Relaxed structures: Pnma Ca2Ge(011) on F-43m AlSb(110)

1 cell of Ca2Ge(011) on 3 of AlSb(110), with [100] along [1-1-2]; the film is strained by +4.6% and −0.9% in the plane and −1.2% along its normal. The learned potential PET-MAD placed the film on the substrate, for up to three pairs of terminations. DFT then relaxed up to 6 Å on each side of the interface, with the rest of the substrate held and the rest of the film rigid, and the same atoms of each slab alone.

The strained slab of Pnma Ca2Ge(011) alone (48 Ca and 24 Ge atoms), relaxed in r2SCAN+rVV10:
72
Lattice="4.3594 6.1652 0 -8.7189 6.1652 0 0 0 38.4" pbc="T T F"
Ca -1.173 4.376 7.264
Ca -7.033 5.334 7.263
Ca 2.51 5.483 7.939
Ca -2.489 7.659 7.939
Ge 0.046 1.711 8.233
Ge -4.115 5.074 8.233
Ge -0.092 6.343 9.237
Ge -4.17 9.825 9.236
Ca -2.721 2.559 9.373
Ca -5.838 7.4 9.371
Ca 0.635 3.771 10.573
Ca -1.502 9.999 10.572
Ca -2.668 5.946 11.035
Ca 4.066 6.223 11.034
Ca 0.595 6.995 12.159
Ca -4.554 8.96 12.157
Ge -1.813 3.232 12.342
Ge -6.168 6.325 12.344
Ge 2.363 4.898 13.45
Ge -1.987 7.992 13.451
Ca 0.787 2.271 13.649
Ca -4.403 4.188 13.646
Ca -1.108 5.209 14.713
Ca -3.453 11.16 14.711
Ca -4.638 7.386 15.284
Ca 2.06 7.605 15.283
Ca 2.185 4.165 16.347
Ca -1.347 8.411 16.348
Ge 0.605 1.536 16.543
Ge -3.759 4.608 16.541
Ge 0.418 6.274 17.65
Ge -3.933 9.368 17.651
Ca -1.159 3.646 17.849
Ca -6.348 5.563 17.846
Ca 3.32 6.37 18.91
Ca -3.054 6.585 18.913
Ca -6.584 8.761 19.484
Ca 0.115 8.981 19.483
Ca 0.24 5.541 20.547
Ca -3.293 9.787 20.547
Ge -1.34 2.912 20.743
Ge -5.704 5.984 20.741
Ge -1.528 7.65 21.85
Ge 2.841 4.578 21.851
Ca 0.425 0.774 22.046
Ca -3.104 5.022 22.049
Ca 1.375 7.746 23.11
Ca -5 7.96 23.112
Ca 0.19 3.972 23.684
Ca -1.831 10.357 23.682
Ca 3.481 4.997 24.747
Ca -1.706 6.917 24.747
Ge -3.286 4.287 24.943
Ge -7.65 7.359 24.941
Ge -3.474 9.025 26.049
Ge 0.895 5.954 26.051
Ca -1.52 2.15 26.245
Ca -5.05 6.398 26.249
Ca 1.747 3.238 27.362
Ca -0.634 9.123 27.364
Ca -1.536 5.413 27.816
Ca -3.775 11.493 27.822
Ca 1.806 6.614 29.037
Ca -3.794 7.939 29.041
Ge -0.847 2.845 29.146
Ge -5.484 5.534 29.151
Ge -0.955 7.464 30.2
Ge -5.52 10.264 30.195
Ca -3.454 3.693 30.448
Ca -7.157 7.713 30.451
Ca 0.234 4.796 31.163
Ca -2.61 10.031 31.17
